Relaxed point defects in BaCuYS3 (Cmcm)

Each is one defect in a periodic cell, named by the atoms that it adds and removes. Nearby atoms may have rearranged, and its site needn't be the most stable one. Unless it was free, the lattice is the bulk crystal's, which may come from another functional.

One S vacancy (Ba10Cu10S29Y10, charge +2), relaxed in r2SCAN+rVV10:
59
Lattice="0 0 10.1897 -9.9877 -6.7109 0 9.9877 -6.7109 0" pbc="T T T"
Y -2.038 -6.732 0.058
Y 2.039 -6.732 0.055
S -2.009 -11.668 0.598
S 2.011 -11.666 0.6
S 0.001 -4.986 0.649
S 3.99 -4.95 0.632
S -3.986 -4.949 0.634
Ba -0.002 -10.06 2.345
Ba -3.983 -9.966 2.505
Ba 3.99 -9.969 2.506
S 5.999 -7.561 2.55
Cu -3.999 -6.261 2.536
Cu 4.002 -6.262 2.535
Cu -7.982 -6.245 2.549
Cu 7.982 -6.243 2.549
Ba -1.988 -3.234 2.501
Ba 1.989 -3.233 2.496
S 0 -0.833 2.534
S -5.997 -7.561 2.551
S -1.979 -7.596 2.614
S 1.982 -7.6 2.612
Cu 0.006 -6.29 2.587
S -4.061 -4.875 4.424
S 4.062 -4.874 4.422
S -1.973 -11.59 4.451
S 1.974 -11.592 4.45
S 0 -5.005 4.513
Y -2.194 -6.53 5.046
Y 2.195 -6.528 5.042
Y 0.001 -13.406 5.079
Y -6.046 -6.722 5.093
Y 6.048 -6.721 5.091
S -3.944 -8.481 5.724
S 3.947 -8.479 5.721
S -1.992 -1.786 5.716
S 1.995 -1.786 5.717
S 0.001 -12.552 7.627
Cu -7.993 -7.165 7.627
Cu 7.994 -7.166 7.626
S -5.972 -5.878 7.637
S -1.996 -5.911 7.63
S 1.994 -5.915 7.629
S 5.972 -5.879 7.635
Ba -3.993 -3.439 7.644
Ba 0.001 -3.419 7.612
Ba 3.992 -3.44 7.647
Ba -2.075 -10.235 7.735
Ba 2.076 -10.231 7.734
Cu -4.007 -7.204 7.651
Cu 4.006 -7.205 7.651
Cu -0.001 -6.879 7.945
S -0.001 -8.522 9.482
S -1.996 -1.801 9.53
S 1.997 -1.799 9.531
S -4 -8.514 9.57
S 4 -8.517 9.569
Y -5.996 -6.734 10.184
Y 5.998 -6.737 10.182
Y 0.001 -0.035 10.161

One S vacancy (Ba10Cu10S29Y10, charge +1, atomic moments summing to 0.4 μB), relaxed in r2SCAN+rVV10:
59
Lattice="0 0 10.1897 -9.9877 -6.7109 0 9.9877 -6.7109 0" pbc="T T T"
Y -2.002 -6.725 0.026
Y 2.002 -6.725 0.026
S -2.011 -11.662 0.61
S 2.012 -11.659 0.611
S -3.979 -4.947 0.647
S 3.981 -4.948 0.646
S 0.001 -4.963 0.658
Ba -0.001 -10.041 2.388
Ba -3.993 -9.978 2.533
Ba 3.998 -9.978 2.534
Cu -7.978 -6.25 2.549
Cu 7.981 -6.25 2.549
Ba -1.983 -3.247 2.529
Ba 1.984 -3.246 2.527
S 0.001 -0.839 2.54
S -5.989 -7.562 2.554
S -1.974 -7.603 2.595
S 1.975 -7.606 2.595
S 5.991 -7.561 2.553
Cu -3.974 -6.268 2.553
Cu 0.002 -6.284 2.588
Cu 3.975 -6.269 2.552
S -1.981 -11.603 4.452
S 1.983 -11.604 4.452
S -4.001 -4.913 4.452
S 0.001 -4.944 4.48
S 4.003 -4.914 4.452
Y 0.001 -13.408 5.086
Y -6.013 -6.71 5.099
Y 6.015 -6.71 5.098
Y -2.074 -6.616 5.086
Y 2.077 -6.614 5.083
S -3.966 -8.477 5.732
S 3.968 -8.477 5.729
S -1.995 -1.776 5.726
S 1.998 -1.775 5.726
S 0.001 -12.545 7.633
Cu -7.992 -7.157 7.635
Cu -4.001 -7.166 7.649
Cu 4.002 -7.168 7.649
Cu 7.994 -7.157 7.635
Cu 0.001 -7.105 7.642
S -5.988 -5.85 7.642
S -1.981 -5.887 7.647
S 1.982 -5.889 7.647
S 5.988 -5.853 7.641
Ba -3.992 -3.446 7.643
Ba 0 -3.443 7.633
Ba 3.993 -3.447 7.643
Ba -2.033 -10.173 7.676
Ba 2.032 -10.167 7.672
S -0.001 -8.497 9.483
S -1.999 -1.788 9.539
S 1.999 -1.788 9.539
S -3.993 -8.5 9.558
S 3.993 -8.502 9.558
Y -5.986 -6.724 10.186
Y 5.987 -6.726 10.185
Y 0.001 -0.021 10.17

One Ba vacancy (Ba9Cu10S30Y10, charge -2), loosely relaxed in r2SCAN+rVV10:
59
Lattice="0 0 10.1897 -9.9877 -6.7109 0 9.9877 -6.7109 0" pbc="T T T"
Y 0 -13.39 0.026
Y -5.993 -6.72 0.008
Y -1.977 -6.708 0.007
Y 1.976 -6.707 0.009
Y 5.994 -6.718 0.009
S -2.011 -11.7 0.605
S 2.013 -11.701 0.602
S -4.019 -4.922 0.634
S -0.001 -4.883 0.619
S 4.021 -4.923 0.635
Ba -3.767 -9.973 2.543
Ba 3.766 -9.973 2.542
S -5.946 -7.617 2.543
S 5.946 -7.618 2.542
S -1.947 -7.522 2.543
S 1.946 -7.523 2.543
Cu -7.999 -6.266 2.542
Cu -3.96 -6.268 2.542
Cu 3.965 -6.271 2.543
Cu 8.02 -6.263 2.543
Cu -0.002 -6.2 2.543
Ba -2.045 -3.276 2.542
Ba 2.046 -3.279 2.543
S 0.004 -0.907 2.543
S -4.022 -4.922 4.45
S -2.012 -11.702 4.481
S 2.014 -11.7 4.482
S 0 -4.884 4.466
S 4.022 -4.923 4.451
Y 0.002 -13.39 5.059
Y -5.992 -6.719 5.076
Y -1.976 -6.706 5.077
Y 1.977 -6.708 5.077
Y 5.994 -6.72 5.076
S -3.964 -8.492 5.736
S 3.968 -8.492 5.738
S -2.002 -1.796 5.728
S 2.004 -1.799 5.731
S 0.001 -8.449 5.764
S 0.001 -12.593 7.637
Ba -1.965 -10.165 7.637
Ba 1.963 -10.163 7.637
Cu -7.976 -7.176 7.637
Cu 7.98 -7.175 7.636
Cu -3.973 -7.149 7.637
Cu 0.002 -7.124 7.638
Cu 3.973 -7.149 7.638
S -5.984 -5.863 7.636
S 5.984 -5.866 7.637
S -2.008 -5.807 7.637
S 2.009 -5.805 7.639
Ba -4.01 -3.438 7.638
Ba -0.006 -3.422 7.637
Ba 4.023 -3.435 7.636
S -3.966 -8.492 9.537
S 3.966 -8.493 9.538
S -0.001 -8.449 9.511
S -2.003 -1.796 9.545
S 2.001 -1.799 9.543

One Y vacancy (Ba10Cu10S30Y9, charge -3), relaxed in r2SCAN+rVV10:
59
Lattice="0 0 10.1897 -9.9877 -6.7109 0 9.9877 -6.7109 0" pbc="T T T"
Y -6.051 -6.708 0
S 0.001 -4.943 0.643
S -2.181 -11.549 0.652
S 2.184 -11.546 0.655
S 3.961 -4.951 0.662
S -3.958 -4.949 0.663
Ba -0.004 -10.164 2.323
S -1.966 -7.619 2.549
S 1.965 -7.622 2.548
Cu 0 -6.272 2.548
Cu -7.98 -6.249 2.501
Cu 7.987 -6.249 2.503
Ba -1.959 -3.152 2.473
Ba 1.955 -3.152 2.468
S 0.001 -0.764 2.507
Ba -4.012 -9.993 2.558
Ba 4.02 -9.996 2.563
S -5.968 -7.566 2.56
S 5.968 -7.566 2.557
Cu -3.949 -6.285 2.552
Cu 3.948 -6.288 2.551
S -3.966 -4.938 4.448
S -0.001 -4.922 4.426
S 3.966 -4.936 4.444
S -2.02 -11.632 4.463
S 2.02 -11.632 4.464
Y 0 -13.42 5.093
Y -6.001 -6.71 5.095
Y -1.974 -6.711 5.094
Y 1.974 -6.708 5.093
Y 6.003 -6.708 5.092
S -3.965 -8.481 5.742
S 3.968 -8.479 5.739
S -2.018 -1.786 5.724
S 2.021 -1.787 5.724
S 0.001 -8.499 5.762
Cu -3.949 -7.131 7.636
Cu 0.001 -7.148 7.639
Cu 3.949 -7.132 7.635
S -5.966 -5.853 7.629
S 5.969 -5.854 7.628
S -1.964 -5.798 7.639
S 1.966 -5.798 7.639
Ba -4.017 -3.423 7.624
Ba 4.021 -3.424 7.629
S 0.002 -12.654 7.679
Ba -1.965 -10.268 7.718
Ba 1.966 -10.267 7.714
Cu -7.98 -7.17 7.684
Cu 7.987 -7.169 7.687
Ba 0.001 -3.255 7.864
S -3.96 -8.466 9.527
S -0.001 -8.478 9.543
S 3.96 -8.468 9.525
S -2.183 -1.872 9.533
S 2.183 -1.87 9.535
Y -2.014 -6.708 10.189
Y 2.014 -6.71 10.189
Y 6.053 -6.71 10.188

One Y vacancy (Ba10Cu10S30Y9, charge -2, atomic moments summing to 0.8 μB), loosely relaxed in r2SCAN+rVV10:
59
Lattice="0 0 10.1897 -9.9877 -6.7109 0 9.9877 -6.7109 0" pbc="T T T"
Y -6.042 -6.712 0.003
Y -2.009 -6.706 0
S -2.161 -11.558 0.649
S 3.965 -4.955 0.646
S 0.004 -4.94 0.638
S 2.159 -11.563 0.659
S -3.963 -4.944 0.658
Ba 0.006 -10.119 2.343
S -1.975 -7.606 2.549
S 1.975 -7.605 2.547
S 5.99 -7.561 2.546
Cu -3.968 -6.279 2.55
Cu -0.002 -6.269 2.548
Cu 3.965 -6.282 2.544
Cu -8.024 -6.245 2.494
Cu 8.033 -6.248 2.477
Ba -1.953 -3.19 2.479
Ba 1.968 -3.196 2.48
S 0.004 -0.76 2.482
Ba -4.028 -9.992 2.56
Ba 4.013 -9.985 2.574
S -5.987 -7.557 2.564
S -2.013 -11.64 4.445
S 0.001 -4.92 4.432
S 3.967 -4.941 4.446
S 2.014 -11.642 4.464
S -3.968 -4.939 4.453
Y 0 -13.419 5.093
Y -5.991 -6.712 5.103
Y -1.969 -6.709 5.095
Y 1.972 -6.708 5.091
Y 5.993 -6.705 5.084
S -3.964 -8.477 5.742
S 3.969 -8.478 5.732
S -2.013 -1.778 5.724
S 2.013 -1.775 5.739
S 0.001 -8.5 5.755
Cu 0.002 -7.152 7.639
Cu -3.963 -7.135 7.643
Cu 3.969 -7.141 7.637
S -5.988 -5.856 7.64
S 5.988 -5.86 7.623
S -1.972 -5.812 7.641
S 1.976 -5.816 7.638
Ba -4.022 -3.431 7.613
Ba 4.02 -3.431 7.627
S -0.003 -12.659 7.706
Ba -1.964 -10.226 7.706
Ba 1.961 -10.23 7.707
Cu -8.03 -7.169 7.71
Cu 8.025 -7.174 7.693
Ba 0.005 -3.301 7.845
S -3.962 -8.464 9.54
S 3.963 -8.474 9.531
S -2.157 -1.856 9.528
S 2.162 -1.858 9.54
S -0.002 -8.479 9.55
Y 2.011 -6.711 10.188
Y 6.043 -6.706 10.184

One Cu vacancy (Ba10Cu9S30Y10, charge -1), loosely relaxed in r2SCAN+rVV10:
59
Lattice="0 0 10.1897 -9.9877 -6.7109 0 9.9877 -6.7109 0" pbc="T T T"
Y -1.964 -6.685 0.035
Y 1.968 -6.685 0.033
Y 6.002 -6.713 0
S -1.99 -11.635 0.642
S 1.993 -11.635 0.643
S -4.011 -4.937 0.635
S 0.002 -4.886 0.556
S 4.015 -4.935 0.638
Ba -4.004 -9.976 2.548
Ba 4.012 -9.979 2.544
Ba 0.002 -9.906 2.544
S -6.037 -7.593 2.544
S -2.079 -7.593 2.545
S 2.085 -7.589 2.543
S 6.042 -7.594 2.545
Cu -8.01 -6.263 2.545
Cu -4.031 -6.295 2.54
Cu 4.047 -6.292 2.547
Cu 8.013 -6.262 2.545
Ba -1.971 -3.354 2.545
Ba 1.97 -3.352 2.545
S 0.001 -0.885 2.545
S -1.991 -11.637 4.449
S 1.992 -11.636 4.448
S -4.014 -4.933 4.446
S 4.016 -4.931 4.449
S 0.004 -4.895 4.536
Y 0.002 -13.416 5.091
Y -5.996 -6.712 5.089
Y -1.972 -6.684 5.056
Y 1.976 -6.686 5.057
Y 5.999 -6.715 5.092
S -4.001 -8.487 5.732
S 0.002 -8.493 5.72
S 4.003 -8.488 5.734
S -1.993 -1.764 5.734
S 2 -1.765 5.733
S 0.002 -12.54 7.639
Ba -2 -10.137 7.638
Ba 2.003 -10.137 7.64
Cu -7.997 -7.151 7.64
Cu -4.013 -7.158 7.64
Cu 0.002 -7.166 7.638
Cu 4.014 -7.158 7.641
Cu 8 -7.149 7.64
S -2.012 -5.88 7.641
S 2.014 -5.879 7.641
S -5.999 -5.835 7.639
S 6.001 -5.835 7.641
Ba 0.002 -3.485 7.639
Ba -3.979 -3.444 7.638
Ba 3.979 -3.445 7.638
S -4 -8.484 9.549
S -1.994 -1.765 9.546
S 1.996 -1.767 9.545
S -0.001 -8.498 9.553
S 4.001 -8.484 9.551
Y 0.002 -13.414 10.188
Y -6.001 -6.713 10.189

One interstitial S atom (Ba10Cu10S31Y10, charge -2), loosely relaxed in r2SCAN+rVV10:
61
Lattice="0 0 10.1897 -9.9877 -6.7109 0 9.9877 -6.7109 0" pbc="T T T"
Y -6.018 -6.905 0.043
Y 5.997 -6.878 0.06
Y 2.015 -6.848 0.076
S 3.894 -2.714 0.487
S 1.962 -11.644 0.623
S -3.962 -4.934 0.636
S -2.106 -11.66 0.668
S 0.126 -4.939 0.694
S 4.027 -5.445 0.822
Ba 3.989 -10.092 2.52
Ba -0.072 -10.016 2.524
Ba -4.054 -9.931 2.546
Ba -1.905 -3.314 2.533
S -0.015 -0.83 2.533
S 1.954 -7.73 2.647
S 6.049 -7.74 2.643
S -1.979 -7.546 2.558
Cu 0.065 -6.295 2.581
Cu 7.932 -6.295 2.567
Cu -8.072 -6.188 2.572
Cu -3.901 -6.187 2.586
S -5.983 -7.284 2.701
Ba 2.04 -3.216 2.687
Cu 3.999 -6.549 2.755
S -2.049 -11.653 4.463
S 1.933 -11.556 4.496
S 0.038 -4.966 4.492
S 3.998 -5.002 4.506
S -3.922 -4.845 4.513
Y -0.021 -13.379 5.079
Y -1.989 -6.695 5.106
Y 2.006 -6.76 5.16
Y 5.99 -6.747 5.151
Y -5.989 -6.589 5.177
S -4.02 -8.438 5.714
S -1.966 -1.77 5.744
S 2.014 -1.713 5.693
S -0.026 -8.487 5.766
S 3.999 -8.533 5.784
Cu -8.08 -6.978 7.496
S -0.098 -12.444 7.587
Ba -2.039 -10.133 7.584
Cu -3.928 -7.029 7.554
S -1.921 -5.765 7.622
Ba 0.033 -3.435 7.561
Ba 1.965 -10.158 7.67
Cu 0.012 -7.154 7.678
Cu 3.998 -7.211 7.696
Cu 7.979 -7.152 7.658
S 2.026 -5.879 7.712
S 5.964 -5.878 7.707
S -5.993 -5.806 7.72
Ba -3.963 -3.453 7.663
Ba 3.983 -3.368 7.76
S 1.654 -1.598 9.274
S -3.679 -8.343 9.372
S 3.996 -8.645 9.544
S -1.973 -1.836 9.528
S -0.014 -8.537 9.553
Y -0.068 -13.345 10.151
Y -1.923 -6.631 10.188

One interstitial S atom (Ba10Cu10S31Y10, charge -1, atomic moments summing to 0.7 μB), loosely relaxed in r2SCAN+rVV10:
61
Lattice="0 0 10.1897 -9.9877 -6.7109 0 9.9877 -6.7109 0" pbc="T T T"
Y -6.041 -6.92 0.009
Y -1.939 -6.662 0.032
Y 6.035 -6.851 0.058
Y 2.044 -6.764 0.089
S 3.368 -2.842 0.196
S 2.001 -11.649 0.628
S -3.987 -4.97 0.635
S -2.078 -11.627 0.674
S 0.1 -4.934 0.71
S 4.117 -5.319 0.865
Ba -4.103 -9.94 2.44
Ba 4.016 -10.057 2.513
Ba -1.932 -3.315 2.538
S 0.002 -0.842 2.526
Ba -0.032 -9.993 2.552
S 1.986 -7.672 2.642
S 6.066 -7.708 2.641
S -1.987 -7.573 2.578
S -5.976 -7.425 2.65
Cu 0.046 -6.291 2.596
Cu 7.963 -6.279 2.567
Cu -8.024 -6.226 2.556
Cu -3.931 -6.223 2.584
Cu 4.03 -6.498 2.762
Ba 2.023 -3.264 2.812
S -2.057 -11.619 4.444
S 1.979 -11.583 4.466
S 0.022 -4.978 4.523
S 4.017 -4.996 4.534
S -3.932 -4.878 4.499
Y -0.025 -13.355 5.066
Y -1.988 -6.712 5.123
Y -5.968 -6.6 5.131
Y 2.014 -6.773 5.178
Y 6.017 -6.746 5.156
S -4 -8.442 5.715
S 1.999 -1.697 5.681
S -0.007 -8.493 5.784
S 4.016 -8.522 5.799
S -1.954 -1.766 5.751
Cu -8.034 -6.939 7.468
Ba 4.009 -3.404 7.503
S -0.068 -12.441 7.589
Ba -2.023 -10.113 7.634
Cu -3.952 -7.115 7.627
Ba 0.01 -3.455 7.583
Ba 1.999 -10.143 7.699
Cu 0.026 -7.16 7.697
Cu 4.016 -7.185 7.704
Cu 8 -7.149 7.661
S 2.032 -5.865 7.719
S 5.994 -5.863 7.711
S -5.968 -5.824 7.696
S -1.952 -5.826 7.66
Ba -3.959 -3.455 7.682
S 1.653 -1.534 9.252
S -3.784 -8.431 9.505
S -1.956 -1.816 9.543
S 4.01 -8.575 9.579
S 0.026 -8.503 9.596
Y -0.075 -13.296 10.181

One interstitial Ba atom (Ba11Cu10S30Y10, charge +2), loosely relaxed in r2SCAN+rVV10:
61
Lattice="0 0 10.1897 -9.9877 -6.7109 0 9.9877 -6.7109 0" pbc="T T T"
S -0.102 -5.074 0.532
S 4.084 -5.07 0.539
S -2.037 -11.61 0.649
S -3.969 -4.899 0.645
S 1.991 -11.548 0.656
Ba 1.991 -3.129 0.961
Ba -4.018 -9.989 2.53
Ba -0.025 -9.925 2.527
Ba 4.007 -9.927 2.526
S -6.076 -7.622 2.518
S -2.034 -7.564 2.528
S 6.019 -7.568 2.531
S 1.992 -7.543 2.535
Cu -7.995 -6.259 2.516
Cu -4.032 -6.269 2.522
Cu 8.016 -6.269 2.525
Cu 0.019 -6.234 2.535
Cu 3.969 -6.239 2.538
Ba -1.984 -3.28 2.526
S 0.073 -0.912 2.52
Ba 1.995 -3.145 4.051
S -2.038 -11.613 4.404
S 1.99 -11.553 4.384
S -3.967 -4.9 4.401
S -0.098 -5.066 4.533
S 4.084 -5.069 4.538
Y -0.027 -13.236 5.071
Y 1.993 -6.87 5.12
Y -2.087 -6.788 5.09
Y 6.072 -6.793 5.093
Y -5.976 -6.523 5.07
S -4.134 -8.472 5.698
S -0.052 -8.519 5.722
S 4.036 -8.522 5.726
S -1.87 -1.764 5.703
S 1.994 -1.393 6.07
S -0.102 -12.333 7.613
Ba -2.09 -10.081 7.618
Ba 1.99 -10.041 7.625
Cu -0.023 -7.163 7.627
Cu 4.005 -7.161 7.628
Cu -4.075 -7.145 7.616
Cu 8.056 -7.144 7.62
Cu -7.996 -6.52 7.601
S -2.045 -5.899 7.623
S 1.991 -5.854 7.632
S 6.027 -5.898 7.625
S -5.903 -5.623 7.613
Ba -0.075 -3.49 7.612
Ba 4.057 -3.49 7.611
Ba -3.917 -3.371 7.628
S 1.987 -1.38 9.145
S -4.138 -8.476 9.534
S -0.054 -8.523 9.529
S 4.034 -8.522 9.53
S -1.869 -1.762 9.537
Y 1.991 -6.872 10.141
Y -0.03 -13.231 10.158
Y -2.091 -6.793 10.155
Y 6.072 -6.79 10.158
Y -5.977 -6.522 10.156

One interstitial Y atom (Ba10Cu10S30Y11, charge +3), relaxed in r2SCAN+rVV10:
61
Lattice="0 0 10.1897 -9.9877 -6.7109 0 9.9877 -6.7109 0" pbc="T T T"
Y -0.083 -13.341 0.026
Y 1.946 -6.822 0.04
Y 6.042 -6.824 0.041
Y -1.919 -6.63 0.025
Y -5.996 -9.376 0.396
S -2.068 -11.623 0.715
S 1.926 -11.543 0.655
S 0.069 -4.911 0.712
S -3.928 -4.832 0.655
S 3.995 -5.114 0.863
S -5.994 -7.632 2.353
S -2.02 -7.57 2.533
Cu -8.015 -6.259 2.491
Cu -3.973 -6.258 2.491
S 0.022 -0.862 2.535
Ba -0.018 -9.959 2.603
Ba 3.992 -9.924 2.628
S 1.966 -7.589 2.616
S 6.026 -7.591 2.618
Cu -0.028 -6.262 2.604
Cu 8.018 -6.263 2.608
Ba -1.979 -3.25 2.602
Cu 3.998 -6.443 2.722
Ba -3.838 -10.086 2.99
Ba 1.842 -3.373 2.998
S 2.002 -11.67 4.405
S -4.004 -4.957 4.403
S 3.994 -5.039 4.524
S -1.968 -11.711 4.577
S -0.033 -5.005 4.575
Y -5.993 -6.67 4.992
Y -2.016 -6.723 5.1
Y 0.012 -0.012 5.099
Y 1.963 -6.83 5.189
Y 6.026 -6.828 5.192
S -4.015 -8.467 5.701
S 2.014 -1.757 5.702
S -0.056 -8.531 5.769
S 3.995 -8.538 5.793
S -1.944 -1.821 5.769
Ba 4 -3.574 7.163
Cu -7.953 -7.052 7.53
Cu -4.036 -7.054 7.53
S -5.995 -5.772 7.51
S 0.01 -12.569 7.649
Ba 1.958 -10.122 7.639
Ba -3.955 -3.411 7.641
Ba -2.012 -10.195 7.666
Cu -0.027 -7.187 7.674
Cu 3.994 -7.2 7.717
Cu 8.014 -7.187 7.676
S -2.012 -5.859 7.65
S 1.996 -5.891 7.71
S 5.99 -5.892 7.713
Ba -0.005 -3.484 7.669
S -4.029 -8.367 9.41
S 2.026 -1.655 9.406
S -0.055 -8.509 9.587
S 3.993 -8.536 9.613
S -1.947 -1.796 9.59
Y -5.994 -6.213 10.08

One interstitial Cu atom (Ba10Cu11S30Y10, charge +1), loosely relaxed in r2SCAN+rVV10:
61
Lattice="0 0 10.1897 -9.9877 -6.7109 0 9.9877 -6.7109 0" pbc="T T T"
Y -0.002 -13.417 0.034
Y -1.999 -6.707 0.032
Y 1.966 -6.703 0.033
Y 6.022 -6.702 0.034
Cu -5.997 -9.386 0.294
S 1.978 -11.608 0.65
S -3.977 -4.899 0.648
S -1.985 -11.635 0.68
S -0.014 -4.923 0.679
S 3.995 -4.889 0.695
S -5.993 -7.655 2.445
Cu -7.962 -6.289 2.525
Cu -4.025 -6.288 2.524
Ba 0.014 -9.973 2.581
Ba 3.998 -9.949 2.58
S -2.003 -7.58 2.561
S 1.997 -7.543 2.58
S 5.993 -7.544 2.58
Cu -0.028 -6.254 2.588
Cu 3.997 -6.255 2.607
Cu 8.015 -6.258 2.588
Ba -2.022 -3.265 2.58
S 0.005 -0.872 2.563
Ba 1.93 -3.316 2.75
Ba -3.926 -10.025 2.751
S 2.006 -11.671 4.435
S -4.007 -4.961 4.434
S -1.977 -11.677 4.527
S -0.025 -4.962 4.527
S 3.994 -4.975 4.52
Y -5.994 -6.716 5.031
Y 1.978 -6.763 5.15
Y 6.008 -6.764 5.148
Y -2.009 -6.722 5.111
Y 0.007 -0.01 5.113
S -3.996 -8.5 5.721
S 1.994 -1.785 5.72
S -0.017 -8.516 5.766
S 3.995 -8.505 5.777
S -1.982 -1.804 5.769
Ba 3.989 -3.499 7.408
Cu -7.944 -7.177 7.638
Cu -4.042 -7.178 7.637
S -5.994 -5.838 7.577
S 0.028 -12.591 7.67
Ba -1.994 -10.175 7.683
Ba 2.004 -10.142 7.675
Cu -0.015 -7.175 7.672
Cu 3.995 -7.161 7.687
Cu 8.002 -7.172 7.673
S -2.03 -5.882 7.669
S 1.984 -5.862 7.68
S 6.003 -5.86 7.679
Ba -0.002 -3.469 7.687
Ba -4.007 -3.434 7.675
S -4.062 -8.507 9.56
S -0.015 -8.485 9.591
S 3.994 -8.454 9.61
S -1.987 -1.775 9.59
S 2.058 -1.793 9.562
Y -5.993 -6.531 10.145

S in place of one Ba atom (Ba9Cu10S31Y10, charge -2), loosely relaxed in r2SCAN+rVV10:
60
Lattice="0 0 10.1897 -9.9877 -6.7109 0 9.9877 -6.7109 0" pbc="T T T"
Y -6.021 -6.758 0.005
Y -2.009 -6.701 0.008
Y -0.002 -0.005 0.02
S -0.03 -4.838 0.539
S -2.026 -11.724 0.589
S 2.004 -11.731 0.595
S -4.046 -4.946 0.618
S 3.995 -4.934 0.619
S 2.019 -7.251 2.349
Ba 3.864 -10.022 2.524
S -5.961 -7.651 2.54
S 5.987 -7.628 2.519
S -1.974 -7.5 2.54
Cu -8.029 -6.28 2.538
Cu -3.989 -6.279 2.539
Cu 8.034 -6.268 2.536
Cu 4.191 -6.2 2.532
Cu -0.128 -6.08 2.468
Ba -2.047 -3.303 2.547
S -0.007 -0.934 2.537
Ba -3.753 -9.971 2.55
Ba 2.029 -3.323 2.586
S 1.164 -8.966 3.145
S 2.011 -11.769 4.501
S -2.029 -11.723 4.48
S -4.039 -4.957 4.46
S -0.023 -4.965 4.475
S 3.972 -4.995 4.467
Y 1.867 -6.981 4.987
Y -6.009 -6.76 5.074
Y -2.019 -6.747 5.102
Y 5.971 -6.742 5.068
Y 9.97 -6.701 5.05
S 3.977 -8.561 5.728
S -2.025 -1.826 5.716
S 1.979 -1.837 5.717
S -3.995 -8.536 5.75
S -0.166 -8.509 5.972
S 1.973 -5.831 7.49
S -0.023 -12.628 7.634
Cu -7.999 -7.217 7.628
Cu -3.995 -7.172 7.639
Cu 3.95 -7.179 7.587
Cu 7.953 -7.202 7.621
S -6.013 -5.899 7.631
S 5.952 -5.892 7.621
S -2.061 -5.797 7.647
Ba -4.048 -3.453 7.643
Ba 3.994 -3.457 7.595
Ba -0.038 -3.439 7.607
Ba -2.015 -10.206 7.732
Ba 1.935 -10.201 7.681
Cu -0.092 -7.106 7.729
S -3.988 -8.512 9.545
S 3.92 -8.479 9.514
S -2.029 -1.811 9.533
S 1.986 -1.842 9.528
S 0.003 -8.434 9.595
Y 1.944 -6.631 9.981
Y 5.978 -6.746 10.169

S in place of one Ba atom (Ba9Cu10S31Y10, charge -4), loosely relaxed in r2SCAN+rVV10:
60
Lattice="0 0 10.1897 -9.9877 -6.7109 0 9.9877 -6.7109 0" pbc="T T T"
Y -5.948 -6.794 0.019
Y 5.911 -6.805 0.025
Y -0.009 -0.134 0.016
S -2.039 -11.923 0.49
S 2.007 -11.908 0.492
S -4.121 -4.872 0.546
S -0.008 -4.753 0.549
S 4.076 -4.886 0.551
Ba -2.958 -9.864 2.55
S 0.02 -9.924 2.548
Ba 3.045 -9.888 2.543
S -5.88 -7.665 2.548
S 5.825 -7.69 2.547
S 1.978 -7.095 2.545
S -2.029 -7.021 2.548
Cu -8.07 -6.338 2.547
Cu 8.134 -6.296 2.549
Cu -4.199 -6.058 2.547
Cu 4.112 -6.094 2.548
Cu 0.002 -5.951 2.548
Ba -2.184 -3.319 2.547
Ba 2.17 -3.316 2.549
S -0.002 -1.038 2.547
S -4.125 -4.868 4.547
S 4.075 -4.887 4.547
S -0.007 -4.752 4.547
S -2.037 -11.922 4.608
S 2.011 -11.908 4.601
Y -5.947 -6.796 5.079
Y 5.91 -6.803 5.068
Y -1.982 -6.597 5.117
Y 1.947 -6.615 5.105
Y -0.006 -0.132 5.078
S -3.867 -8.503 5.745
S -2.073 -1.898 5.748
S 3.835 -8.508 5.753
S -0.031 -8.38 5.78
S 2.052 -1.891 5.75
S -0.019 -12.71 7.643
Ba -1.952 -10.226 7.643
Ba 1.913 -10.224 7.641
Cu 7.932 -7.256 7.641
Cu -7.959 -7.246 7.643
Cu -3.918 -7.167 7.642
Cu 3.893 -7.162 7.643
Cu -0.027 -7.072 7.642
S -5.984 -5.938 7.642
S 5.96 -5.944 7.643
S -2.029 -5.726 7.646
S 1.989 -5.744 7.64
Ba 4.078 -3.462 7.643
Ba -4.136 -3.446 7.643
Ba 0.006 -3.404 7.643
S -3.868 -8.501 9.541
S 3.833 -8.508 9.532
S -0.031 -8.38 9.505
S -2.075 -1.899 9.535
S 2.05 -1.891 9.536
Y -1.978 -6.6 10.171
Y 1.946 -6.613 10.176

S in place of one Ba atom (Ba9Cu10S31Y10, charge -1, atomic moments summing to 0.8 μB), loosely relaxed in r2SCAN+rVV10:
60
Lattice="0 0 10.1897 -9.9877 -6.7109 0 9.9877 -6.7109 0" pbc="T T T"
Y -0.011 -13.412 0.019
S -0.027 -4.873 0.543
S -2.033 -11.711 0.595
S 2 -11.713 0.601
S 3.97 -4.96 0.643
S -4.04 -4.947 0.605
S 1.969 -7.332 2.378
Ba -3.778 -9.983 2.542
Ba 3.871 -10.045 2.512
S -5.965 -7.633 2.533
S 5.961 -7.634 2.535
S -1.98 -7.515 2.522
Cu -8.021 -6.275 2.539
Cu -3.986 -6.276 2.522
Cu 8.022 -6.261 2.538
Cu 4.126 -6.232 2.549
Cu -0.123 -6.126 2.458
Ba -2.056 -3.289 2.531
S -0.012 -0.921 2.534
Ba 2.036 -3.298 2.569
S 1.141 -8.97 3.323
S -0.003 -4.976 4.447
S -4.039 -4.95 4.441
S 2.011 -11.76 4.497
S -2.027 -11.706 4.479
S 3.98 -4.985 4.467
Y 1.956 -6.886 5.031
Y -6.009 -6.761 5.071
Y -2.04 -6.715 5.061
Y 5.991 -6.743 5.078
Y 9.964 -6.702 5.053
S -3.979 -8.525 5.724
S 3.98 -8.547 5.743
S -2.019 -1.829 5.722
S 1.984 -1.83 5.713
S -0.122 -8.48 5.94
S 1.98 -5.811 7.518
S -0.022 -12.625 7.631
Cu -7.995 -7.212 7.626
Cu -3.985 -7.183 7.625
Cu 3.944 -7.182 7.609
Cu 7.95 -7.202 7.629
S -5.998 -5.907 7.626
S 5.943 -5.9 7.635
S -2.048 -5.809 7.621
Ba -4.046 -3.455 7.644
Ba -0.028 -3.408 7.609
Ba 4 -3.437 7.592
Ba -2.035 -10.236 7.706
Ba 1.966 -10.237 7.678
Cu -0.077 -7.075 7.701
S -3.99 -8.516 9.535
S 3.919 -8.492 9.528
S -0.011 -8.444 9.519
S -2.028 -1.818 9.538
S 1.984 -1.834 9.533
Y 1.957 -6.655 10.002
Y -6.028 -6.756 10.185
Y -2.032 -6.71 10.183
Y 5.983 -6.749 10.185
